Relaxed structures from a DFT study of an O vacancy near the interface of orthorhombic Hf0.5Zr0.5O2(100) on amorphous Al2O3

They can include metastable forms and reference structures, such as a clean host or a free molecule. Learned potentials proposed many of the starting structures, and made any amorphous part.

A periodic cell (Al108Hf50O361Zr50, charge -1, net moment 1 μB), relaxed in HSE06:
569
Lattice="11.3553 11.343 0 -11.2586 11.343 0 0 0 24.4208" pbc="T T T"
O -7.689 8.173 0.119
O 3.613 8.171 0.12
O -3.766 8.664 0.097
O 7.543 8.663 0.104
O -6.827 10.777 0.092
O 4.479 10.776 0.097
O -5.055 12.941 0.101
O 6.251 12.943 0.094
O -4.149 15.309 0.064
O 7.159 15.31 0.056
O 1.38 3.39 0.165
O -2.676 6.101 0.169
O 1.43 14.735 0.169
O -6.559 15.835 0.233
O 4.748 15.838 0.229
O -2.628 17.442 0.177
O -1.233 10.066 0.391
O 10.077 10.066 0.394
O -0.171 6.455 0.513
O -9.5 10.99 0.517
O 1.807 10.99 0.511
O -2.297 13.525 0.481
O 9.021 13.528 0.488
O -0.122 17.797 0.516
Zr -4.901 11.115 0.949
Zr 6.408 11.118 0.951
Zr 4.146 6.384 1.059
Zr -9.348 12.982 1.132
Zr 1.958 12.981 1.135
Zr 4.195 17.727 1.056
Zr -2.438 4.248 1.151
Zr -0.205 8.306 1.23
Zr -2.392 15.591 1.156
Zr -0.156 19.65 1.233
Hf 1.078 5.064 1.419
Hf 1.126 16.407 1.42
Hf -3.749 7.213 1.503
Hf -8.061 9.734 1.462
Hf 3.246 9.733 1.463
Hf 9.917 11.96 1.55
Hf -5.721 14.389 1.47
Hf 5.586 14.39 1.464
Hf -3.703 18.554 1.509
Hf -1.395 11.96 1.552
O -7.482 13.175 1.8
O 3.824 13.178 1.797
O -3.157 10.961 1.957
O 8.153 10.962 1.955
O -0.657 4.052 2.073
O 1.534 8.616 2.073
O -0.611 15.394 2.075
O 1.585 19.958 2.074
O -5.379 6.191 2.233
O 5.925 6.19 2.24
O -1.858 7.928 2.418
O -1.808 19.269 2.422
O 0.416 1.148 2.484
O 2.795 5.652 2.523
O -6.221 10.223 2.462
O 5.085 10.223 2.462
O 0.46 12.492 2.486
O 2.844 16.995 2.521
O -3.954 14.762 2.567
O 7.354 14.763 2.559
O -7.453 8.011 2.737
O 3.853 8.011 2.736
O -5.209 12.569 2.711
O 6.099 12.57 2.7
O 1.625 3.411 2.789
O -2.941 5.674 2.796
O 1.671 14.754 2.788
O -2.894 17.016 2.801
O -0.762 10.304 2.875
O -0.708 21.644 2.874
O 0.38 6.425 3.089
O -4.207 8.555 3.095
O 7.1 8.555 3.096
O -8.658 10.958 3.111
O 2.645 10.963 3.105
O 0.428 17.767 3.091
O -1.866 13.128 3.203
O 9.446 13.128 3.2
O -6.38 15.304 3.215
O 4.928 15.306 3.209
Zr -2.515 9.659 3.711
Zr 8.794 9.661 3.71
Zr -6.914 11.983 3.729
Zr 4.394 11.986 3.724
Zr -0.16 2.897 3.779
Zr 2.112 7.438 3.79
Zr -0.113 14.242 3.781
Zr 2.16 18.779 3.791
Zr -4.716 5.137 3.863
Zr -4.67 16.481 3.869
Hf 3.073 4.094 4.119
Hf -1.42 6.374 4.078
Hf -5.976 8.656 4.088
Hf 5.33 8.657 4.089
Hf -10.503 10.902 4.1
Hf 0.802 10.906 4.1
Hf -3.699 13.195 4.082
Hf 7.609 13.195 4.073
Hf 3.122 15.436 4.115
Hf -1.373 17.72 4.081
O 0.958 8.872 4.65
O -3.569 11.127 4.63
O 7.737 11.129 4.618
O -8.061 13.377 4.628
O 3.239 13.378 4.621
O -1.284 4.349 4.661
O -5.846 6.627 4.704
O 5.456 6.625 4.708
O -1.241 15.692 4.665
O 1.011 20.213 4.653
O 0.159 1.291 5.114
O 2.418 5.837 5.125
O -2.083 8.11 5.085
O -6.607 10.398 5.113
O 4.696 10.4 5.103
O 0.2 12.635 5.12
O 2.467 17.18 5.122
O -2.035 19.455 5.089
O -4.318 14.888 5.185
O 6.993 14.887 5.175
O 1.326 3.555 5.412
O -3.201 5.837 5.38
O -7.739 8.13 5.385
O 3.565 8.132 5.38
O -0.917 10.376 5.448
O -5.441 12.646 5.381
O 5.864 12.651 5.362
O 1.371 14.899 5.41
O -3.155 17.184 5.385
O -0.865 21.719 5.441
O -0.167 6.584 5.805
O -4.666 8.872 5.793
O 6.637 8.87 5.792
O -9.199 11.103 5.823
O 2.102 11.107 5.814
O -2.407 13.387 5.821
O 8.903 13.388 5.812
O -6.904 15.655 5.84
O 4.408 15.659 5.83
O -0.119 17.93 5.804
Zr -2.557 4.09 6.415
Zr 4.23 6.377 6.413
Zr -0.291 8.639 6.408
Zr -4.791 10.907 6.396
Zr 6.514 10.914 6.388
Zr -9.303 13.137 6.408
Zr 2.007 13.137 6.408
Zr -2.511 15.438 6.417
Zr 4.284 17.714 6.411
Zr -0.249 19.984 6.41
Hf 0.968 5.153 6.731
Hf -3.538 7.429 6.717
Hf -8.043 9.706 6.744
Hf 3.259 9.712 6.741
Hf -1.277 11.969 6.727
Hf 10.028 11.968 6.72
Hf 5.55 14.227 6.742
Hf 1.014 16.497 6.728
Hf -3.491 18.779 6.723
Hf -5.765 14.226 6.751
O -0.723 4.003 7.298
O -5.223 6.283 7.257
O 6.079 6.284 7.262
O 1.537 8.601 7.3
O -2.99 10.842 7.318
O 8.322 10.836 7.291
O -7.475 13.076 7.306
O 3.835 13.086 7.286
O -0.681 15.351 7.301
O 1.583 19.955 7.305
O 0.459 1.124 7.71
O 2.737 5.68 7.711
O 0.503 12.475 7.725
O 7.312 14.776 7.747
O 2.783 17.027 7.706
O -1.775 7.966 7.76
O -6.252 10.217 7.79
O 5.05 10.224 7.763
O -3.996 14.769 7.757
O -1.724 19.301 7.76
O -2.853 5.688 7.988
O -7.407 7.97 8.006
O 3.899 7.97 8
O -0.659 10.218 8.04
O -5.116 12.508 8.046
O 6.202 12.508 8.018
O 1.655 14.756 8.05
O -2.811 17.03 7.994
O -0.61 21.563 8.034
O 1.611 3.404 8.063
O 0.389 6.313 8.446
O -4.128 8.536 8.448
O 0.432 17.655 8.45
O 7.18 8.54 8.456
O -8.607 10.825 8.495
O 2.681 10.84 8.467
O -1.852 13.134 8.476
O 9.456 13.122 8.471
O -6.353 15.338 8.491
O 4.956 15.344 8.477
Zr -0.2 2.867 9.049
Zr -4.667 5.155 9.015
Zr 2.134 7.394 9.014
Zr 4.456 11.936 9.045
Zr -0.147 14.225 9.047
Zr -4.627 16.51 9.017
Zr 2.173 18.738 9.012
Zr -2.448 9.717 9.088
Zr 8.847 9.748 9.093
Zr -6.865 11.931 9.055
Hf -10.473 10.816 9.296
Hf 0.837 10.834 9.301
Hf 3.105 4.006 9.381
Hf -1.41 6.394 9.357
Hf -5.91 8.578 9.406
Hf 5.394 8.593 9.403
Hf -3.643 13.2 9.424
Hf 7.661 13.162 9.442
Hf 3.158 15.362 9.367
Hf -1.374 17.757 9.36
O -5.912 6.545 9.827
O 5.389 6.541 9.836
O 0.958 8.826 9.923
O 3.232 13.325 9.913
O 0.992 20.157 9.932
O -1.222 4.376 9.985
O -3.572 11.179 9.98
O 7.721 11.158 9.955
O -8.042 13.318 9.95
O -1.182 15.725 9.994
O 2.451 5.739 10.248
O 2.497 17.095 10.238
O 0.244 1.206 10.26
O 0.238 12.556 10.294
O -4.219 14.943 10.342
O 7.099 14.935 10.336
O -1.988 8.12 10.416
O 4.686 10.327 10.418
O -1.969 19.485 10.427
O -3.225 5.888 10.548
O -6.546 10.338 10.508
O -0.983 10.438 10.638
O 10.332 10.454 10.64
O -3.183 17.238 10.551
O 1.325 3.491 10.736
O -7.765 8.069 10.666
O 3.54 8.061 10.659
O -5.504 12.695 10.724
O 5.757 12.726 10.682
O 1.355 14.846 10.711
O -4.507 8.905 11.003
O 6.714 8.855 11.054
O -0.158 6.622 11.177
O -9.176 10.928 11.193
O 2.106 10.96 11.173
O -2.361 13.375 11.166
O 8.972 13.373 11.153
O -6.891 15.584 11.233
O 4.401 15.604 11.204
O -0.141 17.97 11.181
Zr -9.396 12.901 11.533
Zr 1.925 12.934 11.515
Zr 4.128 6.299 11.63
Zr 4.158 17.624 11.635
Zr -2.667 4.159 11.654
Zr -0.22 8.762 11.656
Zr -4.778 10.865 11.702
Zr -2.627 15.509 11.655
Zr -0.202 20.117 11.661
Zr 6.409 10.832 11.793
Hf 0.839 5.078 11.898
Hf 0.849 16.416 11.888
Hf -3.419 7.421 11.96
Hf -3.393 18.762 11.97
Hf -7.912 9.544 12.118
Hf 3.429 9.605 12.056
Hf 10.015 11.941 12.221
Hf -1.234 11.961 12.171
Hf -5.936 14.078 12.228
Hf 5.383 14.07 12.2
O -5.395 6.848 12.338
O 5.925 6.749 12.385
O -0.83 4.149 12.641
O -0.799 15.473 12.65
O -2.856 10.691 12.711
O 3.442 13.363 12.745
O 2.407 17.281 12.731
O 2.399 5.951 12.75
O 1.5 8.532 12.819
O 8.479 10.69 12.774
O -7.847 13.32 12.759
O 1.561 19.88 12.792
O 0.383 1.65 12.932
O 0.437 13 12.921
O 7.154 14.76 12.946
O -4.158 14.728 12.965
O -2.969 5.721 13.098
O -1.621 8.097 13.123
O -0.167 10.368 13.113
O -2.919 17.046 13.107
O -1.595 19.438 13.137
O -0.108 21.703 13.109
O -6.095 9.796 13.185
O -5.147 12.254 13.216
O 6.094 12.371 13.219
O -7.482 7.71 13.44
O 3.874 7.779 13.408
O -3.909 8.266 13.825
O -1.889 2.003 13.886
Al -0.346 3 13.93
O 1.377 3.885 13.916
Al -5.668 7.806 13.889
O 7.369 8.218 13.858
O -8.429 10.44 13.91
O 2.925 10.434 13.891
O -1.823 13.323 13.904
Al -0.287 14.334 13.942
O 1.412 15.232 13.914
Al 2.141 7.194 14.048
Al 5.639 7.696 13.955
Al 2.164 18.511 14.049
Al -2.62 9.511 14.074
Al 8.638 9.497 14.114
O 4.449 15.171 14.134
Al 2.883 2.89 14.19
Al 1.24 9.913 14.182
Al 2.938 14.262 14.187
O -6.845 15.116 14.155
Al 1.258 21.254 14.201
Al 7.924 14.041 14.342
Al -3.337 14.063 14.357
O 0.326 6.387 14.471
O 0.361 17.723 14.468
Al -3.623 5.726 14.734
Al -1.127 7.353 14.728
Al -3.556 17.069 14.75
Al -1.081 18.7 14.738
O 5.939 6.035 14.832
O -5.37 6.089 14.791
Al 6.418 11.575 14.77
Al -4.85 11.662 14.841
Al -7.083 9.94 15.009
Al 4.236 9.952 15.049
Al 4.473 5.135 15.227
Al 4.524 16.532 15.2
O 1.62 8.432 15.303
O -3.514 10.547 15.267
O 7.79 10.515 15.322
O 1.642 19.768 15.294
O -3.24 4.119 15.401
Al 0.969 4.977 15.399
O 2.779 5.825 15.364
O -1.262 9.048 15.401
O -3.156 15.47 15.418
Al 1.015 16.316 15.403
O 2.805 17.171 15.364
O -1.212 20.384 15.412
O -6.019 8.525 15.493
O 5.267 8.485 15.52
O -4.248 13.142 15.495
O 7.071 13.062 15.466
O 2.388 13.452 15.547
O -0.508 3.888 15.575
O 0.805 10.968 15.635
O -8.913 13.431 15.554
O -0.45 15.219 15.589
O -2.381 6.587 15.725
O -10.527 10.964 15.651
O -2.33 17.936 15.743
O -6.231 11.311 15.81
O 5.078 11.334 15.864
O -8.054 9.923 16.532
Al -9.59 12.23 16.512
Al 1.726 12.244 16.51
Al -1.955 3.984 16.633
O 3.251 9.936 16.561
Al -0.27 9.957 16.577
Al -0.24 21.293 16.597
Al -1.882 15.327 16.659
O 4.442 4.872 16.978
Al -5.174 8.143 16.998
Al 6.133 8.141 17.029
Al 2.225 8.636 16.966
Al -3.077 10.295 16.958
Al 8.216 10.294 17.002
O 4.498 16.246 16.953
Al 2.264 19.977 16.954
O -2.226 2.319 17.244
O 1.171 5.228 17.223
Al -3.918 13.323 17.189
Al 7.372 13.297 17.152
O 1.215 16.573 17.228
O -3.439 8.622 17.327
O -2.167 13.664 17.273
O -4.651 6.455 17.429
O 7.87 8.614 17.367
O -1.473 10.896 17.437
O -4.606 17.793 17.45
Al 2.922 5.657 17.489
O 9.83 10.893 17.471
Al -6.956 10.99 17.495
Al 4.354 11.01 17.515
Al 2.971 17.002 17.479
Al -2.746 6.867 17.662
Al -2.695 18.213 17.685
O 0.485 1.387 17.752
O 3.091 7.374 17.794
O 0.719 9.155 17.813
O -3.934 11.631 17.761
O 7.377 11.635 17.802
O 0.531 12.721 17.752
O 6.506 14.554 17.846
O 3.136 18.72 17.784
O 0.771 20.498 17.82
O -5.951 9.409 17.936
O 5.359 9.415 17.949
O -8.466 11.959 17.86
O 2.848 11.99 17.865
O -4.797 14.562 17.889
Al -5.314 16.192 17.922
Al 6.001 16.187 17.895
O -2.325 5.066 17.979
O -2.264 16.412 17.995
Al -1.185 1.215 18.164
Al -1.134 12.539 18.191
O -0.979 7.135 18.263
O -0.927 18.483 18.277
Al 0.213 5.838 18.597
Al 0.264 17.184 18.605
O -6.19 11.649 18.995
O 5.108 11.636 19.029
Al -9.613 12.409 19.179
Al 1.693 12.418 19.179
O 3.097 5.332 19.312
Al 0.041 8.325 19.306
O 3.152 16.677 19.304
Al 0.096 19.67 19.318
O 1.206 6.985 19.497
Al -4.368 11.44 19.47
Al 6.934 11.442 19.501
O 1.262 18.328 19.5
Al -6.31 9.2 19.618
Al 4.992 9.21 19.627
O -3.326 6.795 19.724
O -5.399 16.272 19.687
O 5.916 16.266 19.663
O -3.276 18.136 19.736
O -1.141 2.072 19.755
O 1.663 2.821 19.759
O -0.465 4.704 19.763
Al 3.05 7.232 19.771
O -8.084 9.188 19.849
O -1.079 13.427 19.767
O 1.712 14.172 19.757
O -0.411 16.058 19.779
Al 3.101 18.574 19.765
O -6.317 7.462 19.872
O 4.988 7.469 19.882
O 3.216 9.189 19.851
Al -2.273 5.124 19.951
O -10.778 11.175 19.996
O 0.525 11.177 19.986
Al -2.22 16.47 19.966
O -1.475 8.891 20.14
O -2.511 11.491 20.059
O 8.772 11.482 20.117
O -1.421 20.235 20.153
O -3.19 3.684 20.319
Al 3.037 3.868 20.255
Al -4.999 6.444 20.34
O -6.819 14.171 20.345
O 4.484 14.176 20.348
O -3.14 15.03 20.323
Al 3.085 15.217 20.252
Al 0.057 3.165 20.4
Al 6.307 6.451 20.353
O -4.912 10.016 20.365
O 6.392 10.009 20.383
Al -6.813 12.415 20.443
O -4.465 12.968 20.366
O 6.83 12.976 20.382
Al 0.114 14.519 20.411
O -8.491 11.87 20.508
O 2.805 11.877 20.519
Al 4.485 12.42 20.462
Al -4.988 14.715 20.493
Al 6.315 14.719 20.49
Al -2.674 13.297 20.642
Al 8.625 13.293 20.647
Al -1.066 10.581 20.667
Al 10.236 10.587 20.675
Al -9.251 10.228 20.754
Al 2.051 10.23 20.753
O 0.821 8.931 20.977
O 0.88 20.269 20.982
Al -2.401 7.686 21.145
Al -2.35 19.031 21.155
O -1.983 5.982 21.562
O -1.935 17.326 21.575
O 3.034 7.163 21.816
O 3.089 18.505 21.815
O 2.492 4.285 21.943
O 2.542 15.632 21.942
O -3.564 8.707 22.033
O 7.744 8.701 22.044
O -6.265 11.639 21.971
O 5.036 11.639 21.984
O 0.19 2.743 22.115
O -4.888 6.253 22.079
Al -4.996 10.297 22.116
Al 6.306 10.296 22.129
O 0.245 14.09 22.123
O -4.841 17.594 22.09
O -5.025 14.862 22.302
O 6.272 14.873 22.296
O 0.465 6.351 22.45
Al 0.266 8.108 22.415
O -8.524 10.087 22.423
O 2.779 10.084 22.424
O 10.298 10.548 22.427
O -1.018 10.553 22.42
O -2.53 13.399 22.409
O 8.771 13.407 22.413
Al 0.316 19.454 22.42
O 0.515 17.696 22.453
O -6.011 8.887 22.564
O 5.295 8.884 22.576
Al 2.122 5.894 22.654
Al 2.172 17.241 22.653
Al -7.713 8.545 22.81
Al 3.592 8.543 22.812
Al 1.764 2.969 22.914
O -1.445 7.975 22.897
Al 1.819 14.317 22.919
O -1.394 19.318 22.908
Al -4.711 7.777 23.11
Al 6.596 7.775 23.12
Al -7.629 11.479 23.107
Al 3.67 11.476 23.116
Al -1.249 5.994 23.293
Al -1.198 17.338 23.302
Al -1.137 2.465 23.427
Al -2.467 9.571 23.41
Al 8.841 9.569 23.417
O -3.892 10.858 23.403
O 7.416 10.856 23.41
O -8.546 12.937 23.386
O 2.761 12.939 23.391
Al -3.959 13.841 23.415
Al -1.086 13.808 23.426
Al 7.334 13.847 23.402
Al -5.205 16.324 23.419
Al 6.102 16.331 23.415
O -1.272 4.22 23.781
O 0.803 8.932 23.84
Al 0.233 10.67 23.829
O -1.226 15.562 23.786
O 0.858 20.274 23.845
Al 0.286 22.012 23.831
O -0.18 1.089 24.235
O -0.135 12.432 24.238
O -5.385 6.684 24.334
O 5.923 6.682 24.344
O 2.425 5.824 24.38
O 2.473 17.169 24.38
